Relaxed structures: Fm-3m TbAs(100) on P6/mmm TaB2(10-11)

7 cells of TbAs(100) on 9 of TaB2(10-11), with [013] along [1-210]; the film is strained by +1.1% and −1.7% in the plane and +0.3% along its normal. The learned potential PET-MAD placed the film on the substrate, for up to three pairs of terminations. DFT then relaxed up to 6 Å on each side of the interface, with the rest of the substrate held and the rest of the film rigid, and the same atoms of each slab alone.

The interface (28 As, 108 B, 54 Ta and 28 Tb atoms), relaxed in r2SCAN+rVV10:
218
Lattice="-9.2459 0 0 1.541 -12.757 0 0 0 35.84" pbc="T T F"
B -7.703 -10.919 6.894
B -4.621 -10.919 6.894
B -1.539 -10.919 6.894
B -6.162 -6.666 6.894
B -3.08 -6.666 6.894
B 0.002 -6.666 6.894
B -7.703 -2.414 6.894
B -4.621 -2.414 6.894
B -1.539 -2.414 6.894
B -6.163 -10.266 7.169
B -3.081 -10.266 7.169
B 0.001 -10.266 7.169
B -7.704 -6.013 7.169
B -4.622 -6.013 7.169
B -1.54 -6.013 7.169
B -6.163 -1.761 7.169
B -3.081 -1.761 7.169
B 0.001 -1.761 7.169
Ta -6.163 -12.699 7.3
Ta -3.081 -12.699 7.3
Ta 0.001 -12.699 7.3
Ta -7.704 -8.447 7.3
Ta -4.622 -8.447 7.3
Ta -1.54 -8.447 7.3
Ta -6.163 -4.194 7.3
Ta -3.081 -4.194 7.3
Ta 0.001 -4.194 7.3
B -6.163 -9.17 8.935
B -3.081 -9.17 8.935
B 0.001 -9.17 8.935
B -7.704 -4.918 8.935
B -4.622 -4.918 8.935
B -1.54 -4.918 8.935
B -6.163 -0.666 8.935
B -3.081 -0.666 8.935
B 0.001 -0.666 8.935
Ta -7.703 -10.986 9.291
Ta -4.622 -10.986 9.291
Ta -1.539 -10.986 9.291
Ta -6.162 -6.734 9.291
Ta -3.08 -6.734 9.291
Ta 0.001 -6.734 9.291
Ta -7.703 -2.481 9.291
Ta -4.622 -2.481 9.291
Ta -1.54 -2.481 9.291
B -7.705 -8.58 9.614
B -4.623 -8.58 9.614
B -1.541 -8.58 9.614
B -6.164 -4.327 9.614
B -3.082 -4.327 9.614
B 0 -4.327 9.614
B -7.705 -0.075 9.614
B -4.623 -0.075 9.614
B -1.541 -0.075 9.614
B -6.164 -11.684 11.005
B -3.082 -11.684 11.005
B 0 -11.684 11.005
B -7.705 -7.432 11.005
B -4.623 -7.432 11.005
B -1.541 -7.432 11.005
B -6.164 -3.18 11.005
B -3.082 -3.18 11.005
B 0 -3.18 11.005
Ta -6.163 -9.275 11.348
Ta -3.082 -9.275 11.348
Ta 0 -9.275 11.348
Ta -7.705 -5.023 11.348
Ta -4.623 -5.023 11.348
Ta -1.541 -5.023 11.348
Ta -6.163 -0.771 11.348
Ta -3.082 -0.771 11.348
Ta 0 -0.771 11.348
B -7.705 -11.125 11.696
B -4.623 -11.125 11.696
B -1.541 -11.125 11.696
B -6.164 -6.873 11.696
B -3.082 -6.873 11.696
B 0 -6.873 11.696
B -7.705 -2.62 11.696
B -4.623 -2.62 11.696
B -1.541 -2.62 11.696
B -7.705 -10.008 13.082
B -4.623 -10.008 13.082
B -1.541 -10.008 13.082
B -6.164 -5.756 13.082
B -3.082 -5.756 13.082
B 0 -5.756 13.082
B -7.705 -1.504 13.082
B -4.623 -1.504 13.082
B -1.541 -1.504 13.082
Ta -3.079 -11.861 13.412
Ta 0.005 -11.857 13.414
Ta -6.165 -11.848 13.414
Ta -7.706 -7.596 13.423
Ta -4.621 -7.606 13.414
Ta -1.534 -7.605 13.418
Ta -6.162 -3.355 13.416
Ta -3.079 -3.35 13.411
Ta 0.001 -3.35 13.418
B -6.167 -9.442 13.776
B -3.088 -9.441 13.767
B 0 -9.44 13.767
B -7.702 -5.19 13.776
B -4.63 -5.191 13.774
B -1.544 -5.191 13.772
B -6.171 -0.941 13.772
B -3.087 -0.94 13.768
B 0.002 -0.935 13.765
B -7.703 -12.557 15.161
B -4.628 -12.557 15.151
B -1.544 -12.562 15.154
B -6.16 -8.305 15.171
B -3.086 -8.307 15.161
B 0.009 -8.304 15.174
B -4.624 -4.057 15.163
B -1.536 -4.054 15.166
B -7.698 -4.05 15.17
Ta -4.626 -10.164 15.476
Ta -1.535 -10.169 15.478
Ta -7.705 -10.137 15.493
Ta -6.157 -5.897 15.496
Ta -3.079 -5.917 15.473
Ta 0.011 -5.885 15.495
Ta -4.628 -1.661 15.469
Ta -7.705 -1.632 15.485
Ta -1.537 -1.64 15.48
B -3.093 -11.994 15.844
B 0.006 -11.982 15.838
B -1.533 -7.736 15.836
B -3.083 -3.482 15.839
B -6.176 -11.994 15.885
B -7.696 -7.728 15.892
B -4.634 -7.743 15.873
B -6.169 -3.493 15.903
B 0.01 -3.471 15.86
B -0.008 -10.846 17.344
B -1.533 -6.597 17.348
B -3.093 -2.355 17.314
B -6.178 -10.886 17.397
B -3.106 -10.863 17.351
B -7.694 -6.606 17.423
B -6.181 -2.376 17.41
B -0.006 -2.332 17.353
Ta -4.599 -12.724 17.482
Ta -1.557 -12.695 17.472
Ta 1.489 -12.662 17.534
Ta -6.143 -8.466 17.515
Ta -3.047 -8.45 17.455
Ta -0.038 -8.427 17.548
B -4.636 -6.629 17.462
Ta -7.736 -4.156 17.523
Ta -4.565 -4.219 17.497
Ta -1.565 -4.177 17.51
B -1.555 -10.293 17.779
B -3.07 -6.073 17.812
B -0.001 -5.973 17.837
B -1.558 -1.754 17.792
B -7.718 -10.237 17.887
B -4.629 -10.365 18.037
B -4.621 -1.851 17.969
B -7.726 -1.769 18.064
B -6.166 -6.053 18.162
As -4.625 -0.663 19.843
As -4.903 -9.698 20.107
As -2.86 -4.318 20.071
Tb -2.111 -10.673 20.231
As -1.092 -8.034 20.225
As -8.294 -2.64 20.235
As 0.715 -11.75 20.267
Tb -3.959 -6.971 20.251
Tb -1.783 -1.653 20.315
Tb -5.87 -12.559 20.376
As -6.655 -6.191 20.361
Tb -0.119 -5.344 20.414
Tb -5.644 -3.452 20.35
Tb -7.662 -8.962 20.455
As -2.054 -10.785 23.148
As -5.761 -12.6 23.193
Tb 0.698 -11.709 23.186
Tb -4.786 -9.849 23.183
As -7.551 -8.965 23.245
Tb -1.073 -8.05 23.176
As -3.801 -7.12 23.163
Tb -6.543 -6.213 23.215
As -0.075 -5.305 23.234
Tb -2.811 -4.388 23.174
As -5.54 -3.461 23.188
Tb -8.307 -2.581 23.203
As -1.832 -1.668 23.189
Tb -4.562 -0.738 23.219
Tb -5.778 -12.599 26.101
As 0.716 -11.688 26.07
Tb -2.035 -10.776 26.101
As -4.788 -9.865 26.07
Tb -7.539 -8.954 26.101
As -1.046 -8.043 26.07
Tb -3.797 -7.131 26.101
As -6.549 -6.221 26.07
Tb -0.054 -5.309 26.101
As -2.807 -4.398 26.07
Tb -5.558 -3.486 26.101
As -8.31 -2.576 26.07
Tb -1.815 -1.664 26.101
As -4.568 -0.753 26.07
Tb 0.714 -11.685 28.894
Tb -4.79 -9.863 28.894
Tb -1.047 -8.04 28.894
Tb -6.551 -6.218 28.894
Tb -2.808 -4.396 28.894
Tb -8.312 -2.573 28.894
Tb -4.569 -0.751 28.894
As -5.778 -12.597 29.038
As -2.035 -10.775 29.038
As -7.539 -8.952 29.038
As -3.796 -7.13 29.038
As -0.054 -5.307 29.038
As -5.557 -3.485 29.038
As -1.815 -1.663 29.038

The strained slab of Fm-3m TbAs(100) alone (28 As and 28 Tb atoms), relaxed in r2SCAN+rVV10:
56
Lattice="-9.2459 0 0 1.541 -12.757 0 0 0 22.4" pbc="T T F"
As 0.727 -11.716 6.797
As -4.776 -9.893 6.797
As -1.034 -8.071 6.797
As -6.537 -6.248 6.797
As -2.795 -4.426 6.797
As -8.298 -2.603 6.797
As -4.556 -0.781 6.797
Tb -5.769 -12.626 6.945
Tb -2.027 -10.804 6.945
Tb -7.53 -8.981 6.945
Tb -3.788 -7.159 6.945
Tb -0.045 -5.336 6.945
Tb -5.549 -3.514 6.945
Tb -1.806 -1.692 6.945
Tb 0.727 -11.717 9.731
Tb -4.777 -9.895 9.731
Tb -1.034 -8.072 9.731
Tb -6.538 -6.25 9.731
Tb -2.795 -4.428 9.731
Tb -8.299 -2.605 9.731
Tb -4.556 -0.783 9.731
As -5.768 -12.629 9.772
As -2.025 -10.806 9.772
As -7.529 -8.984 9.772
As -3.786 -7.161 9.772
As -0.044 -5.339 9.772
As -5.547 -3.516 9.772
As -1.805 -1.694 9.772
As 0.727 -11.72 12.635
As -4.777 -9.897 12.635
As -1.034 -8.075 12.635
As -6.538 -6.252 12.635
As -2.795 -4.43 12.635
As -8.299 -2.607 12.635
As -4.556 -0.785 12.635
Tb -5.767 -12.63 12.666
Tb -2.024 -10.808 12.666
Tb -7.528 -8.986 12.666
Tb -3.785 -7.163 12.666
Tb -0.043 -5.341 12.666
Tb -5.546 -3.518 12.666
Tb -1.804 -1.696 12.666
Tb 0.725 -11.717 15.459
Tb -4.778 -9.895 15.459
Tb -1.036 -8.072 15.459
Tb -6.539 -6.25 15.459
Tb -2.797 -4.427 15.459
Tb -8.3 -2.605 15.459
Tb -4.558 -0.782 15.459
As -5.766 -12.629 15.603
As -2.024 -10.806 15.603
As -7.527 -8.984 15.603
As -3.785 -7.162 15.603
As -0.043 -5.339 15.603
As -5.546 -3.517 15.603
As -1.804 -1.694 15.603
